Relaxed structures: Fm-3m TaN(100) on P4/nmm LiOH(001)

5 cells of TaN(100) on 4 of LiOH(001), with [031] along [100]; the film is strained by +1.0% and +1.0% in the plane and −0.1% along its normal. The learned potential PET-MAD placed the film on the substrate, for up to three pairs of terminations. DFT then relaxed up to 6 Å on each side of the interface, with the rest of the substrate held and the rest of the film rigid, and the same atoms of each slab alone.

The interface (40 H, 40 Li, 30 N, 40 O and 30 Ta atoms), relaxed in r2SCAN+rVV10:
180
Lattice="7.0091 0 0 0 7.0091 0 0 0 46.08" pbc="T T F"
H 0 1.744 6.714
H 3.504 1.744 6.714
H 0 5.248 6.714
H 3.504 5.248 6.714
O 0.003 1.748 7.67
O 3.508 1.748 7.67
O 0.003 5.253 7.67
O 3.508 5.253 7.67
Li 1.754 1.75 8.509
Li 5.258 1.75 8.509
Li 0.002 3.501 8.511
Li 3.506 3.501 8.511
Li 1.754 5.254 8.509
Li 5.258 5.254 8.509
Li 0.002 7.006 8.511
Li 3.506 7.006 8.511
O 1.756 3.502 9.353
O 5.26 3.502 9.353
O 1.756 7.006 9.353
O 5.26 7.006 9.353
H 1.742 3.493 10.313
H 5.246 3.493 10.313
H 1.742 6.997 10.313
H 5.246 6.997 10.313
H 3.496 1.746 10.789
H 7.001 1.746 10.789
H 3.496 5.251 10.789
H 7.001 5.251 10.789
O 0 1.752 11.749
O 3.505 1.752 11.749
O 0 5.257 11.749
O 3.505 5.257 11.749
Li 0 0 12.591
Li 3.505 0 12.591
Li 1.752 1.752 12.591
Li 5.257 1.752 12.591
Li 0 3.505 12.591
Li 3.505 3.505 12.591
Li 1.752 5.257 12.591
Li 5.257 5.257 12.591
O 1.752 0 13.434
O 5.257 0 13.434
O 1.752 3.505 13.434
O 5.257 3.505 13.434
H 1.752 0 14.398
H 5.257 0 14.398
H 1.752 3.505 14.398
H 5.257 3.505 14.398
H 0 1.752 14.872
H 3.505 1.752 14.872
H 0 5.257 14.872
H 3.505 5.257 14.872
O 0 1.752 15.836
O 3.505 1.752 15.836
O 0 5.257 15.836
O 3.505 5.257 15.836
Li 0 0 16.678
Li 3.505 0 16.678
Li 1.752 1.752 16.678
Li 5.257 1.752 16.678
Li 0 3.505 16.678
Li 3.505 3.505 16.678
Li 1.752 5.257 16.678
Li 5.257 5.257 16.678
O 1.752 0 17.52
O 5.257 0 17.52
O 1.752 3.505 17.52
O 5.257 3.505 17.52
H 1.752 0 18.484
H 5.257 0 18.484
H 1.752 3.505 18.484
H 5.257 3.505 18.484
H 0 1.752 18.958
H 3.505 1.752 18.958
H 0 5.257 18.958
H 3.505 5.257 18.958
O 0 1.752 19.922
O 3.505 1.752 19.922
O 0 5.257 19.922
O 3.505 5.257 19.922
Li 0 0 20.764
Li 3.505 0 20.764
Li 1.752 1.752 20.764
Li 5.257 1.752 20.764
Li 0 3.505 20.764
Li 3.505 3.505 20.764
Li 1.752 5.257 20.764
Li 5.257 5.257 20.764
O 1.752 0 21.607
O 5.257 0 21.607
O 1.752 3.505 21.607
O 5.257 3.505 21.607
H 1.735 0.009 22.567
H 5.273 0.007 22.567
H 1.754 3.503 22.569
H 5.259 3.481 22.567
H 3.499 5.027 23.049
H 0.086 1.985 23.12
H 3.431 1.979 23.1
H 0.033 4.997 23.118
O 3.519 5.154 24.003
O 0.035 1.857 24.07
O 3.482 1.867 24.053
O 0.009 5.144 24.068
Li 3.498 0.014 24.672
Li 5.266 5.282 24.741
Li 0.04 0.019 24.766
Li 5.275 1.763 24.835
Li 1.767 5.242 24.853
Li 1.743 1.81 24.973
Li 3.529 3.511 24.982
Li 0.006 3.472 25.114
O 5.283 6.978 25.491
O 1.815 0.034 25.56
O 5.22 3.325 25.983
O 1.697 3.649 25.956
H 4.95 0.183 26.385
H 5.396 4.113 26.55
H 1.707 6.67 26.458
H 2.368 3.479 26.66
N 4.447 0.628 28.103
N 0.322 1.901 28.084
N 5.848 4.859 28.143
N 1.611 6.11 28.191
N 3.106 3.376 28.279
Ta 5.248 2.691 28.391
Ta 0.921 3.982 28.415
Ta 2.357 1.197 28.496
Ta 3.766 5.582 28.534
Ta 6.545 6.929 28.476
Ta 4.352 0.514 30.426
Ta 0.175 2.115 30.391
Ta 2.948 3.4 30.44
Ta 5.889 4.611 30.383
Ta 1.805 6.257 30.433
N 6.588 6.877 30.528
N 2.266 1.38 30.618
N 5.008 2.587 30.587
N 0.978 4.218 30.598
N 3.855 5.363 30.649
N 4.567 0.609 32.596
N 0.338 1.909 32.562
N 3.118 3.354 32.64
N 5.941 4.813 32.566
N 1.719 6.077 32.608
Ta 2.421 1.165 32.819
Ta 5.271 2.721 32.809
Ta 0.975 3.992 32.831
Ta 3.862 5.51 32.843
Ta 6.65 6.866 32.816
Ta 4.203 0.646 34.82
Ta 7.007 2.048 34.82
Ta 2.801 3.45 34.82
Ta 5.605 4.852 34.82
Ta 1.399 6.253 34.82
N 2.089 1.345 35.003
N 4.892 2.747 35.003
N 0.687 4.149 35.003
N 3.49 5.551 35.003
N 6.294 6.953 35.003
N 4.274 0.674 37.017
N 0.069 2.076 37.017
N 2.872 3.478 37.017
N 5.676 4.88 37.017
N 1.47 6.282 37.017
Ta 2.174 1.373 37.254
Ta 4.978 2.774 37.254
Ta 0.772 4.176 37.254
Ta 3.576 5.578 37.254
Ta 6.38 6.98 37.254
Ta 4.223 0.642 39.173
Ta 0.018 2.044 39.173
Ta 2.821 3.446 39.173
Ta 5.625 4.848 39.173
Ta 1.419 6.25 39.173
N 2.121 1.345 39.525
N 4.925 2.747 39.525
N 0.719 4.149 39.525
N 3.523 5.551 39.525
N 6.327 6.953 39.525

The strained slab of Fm-3m TaN(100) alone (30 N and 30 Ta atoms), relaxed in r2SCAN+rVV10:
60
Lattice="7.0091 0 0 0 7.0091 0 0 0 25.6" pbc="T T F"
N 4.546 0.749 7.015
N 0.343 2.132 7.009
N 3.143 3.55 7.026
N 5.951 4.948 6.999
N 1.749 6.342 7.036
Ta 6.645 0.039 7.414
Ta 2.446 1.455 7.42
Ta 5.257 2.856 7.412
Ta 1.03 4.238 7.416
Ta 3.862 5.659 7.418
Ta 0.321 2.143 9.348
Ta 5.923 4.945 9.347
Ta 4.506 0.726 9.35
Ta 3.107 3.531 9.353
Ta 1.718 6.345 9.357
N 6.629 0.041 9.588
N 2.421 1.432 9.6
N 5.229 2.833 9.585
N 1.022 4.245 9.593
N 3.826 5.628 9.594
N 4.634 0.73 11.54
N 0.433 2.136 11.537
N 3.236 3.531 11.543
N 6.04 4.94 11.538
N 1.837 6.338 11.546
Ta 6.752 0.036 11.853
Ta 2.546 1.433 11.857
Ta 5.354 2.834 11.854
Ta 1.145 4.239 11.855
Ta 3.946 5.63 11.855
Ta 4.263 0.751 13.828
Ta 0.058 2.152 13.828
Ta 2.862 3.554 13.828
Ta 5.665 4.956 13.828
Ta 1.46 6.358 13.828
N 6.354 0.048 14.011
N 2.149 1.45 14.011
N 4.953 2.852 14.011
N 0.747 4.253 14.011
N 3.551 5.655 14.011
N 4.334 0.779 16.025
N 0.129 2.181 16.025
N 2.933 3.583 16.025
N 5.736 4.984 16.025
N 1.531 6.386 16.025
Ta 6.44 0.075 16.262
Ta 2.234 1.477 16.262
Ta 5.038 2.879 16.262
Ta 0.833 4.281 16.262
Ta 3.636 5.683 16.262
Ta 4.284 0.747 18.181
Ta 0.078 2.149 18.181
Ta 2.882 3.551 18.181
Ta 5.685 4.953 18.181
Ta 1.48 6.354 18.181
N 6.387 0.048 18.533
N 2.181 1.45 18.533
N 4.985 2.852 18.533
N 0.78 4.253 18.533
N 3.583 5.655 18.533
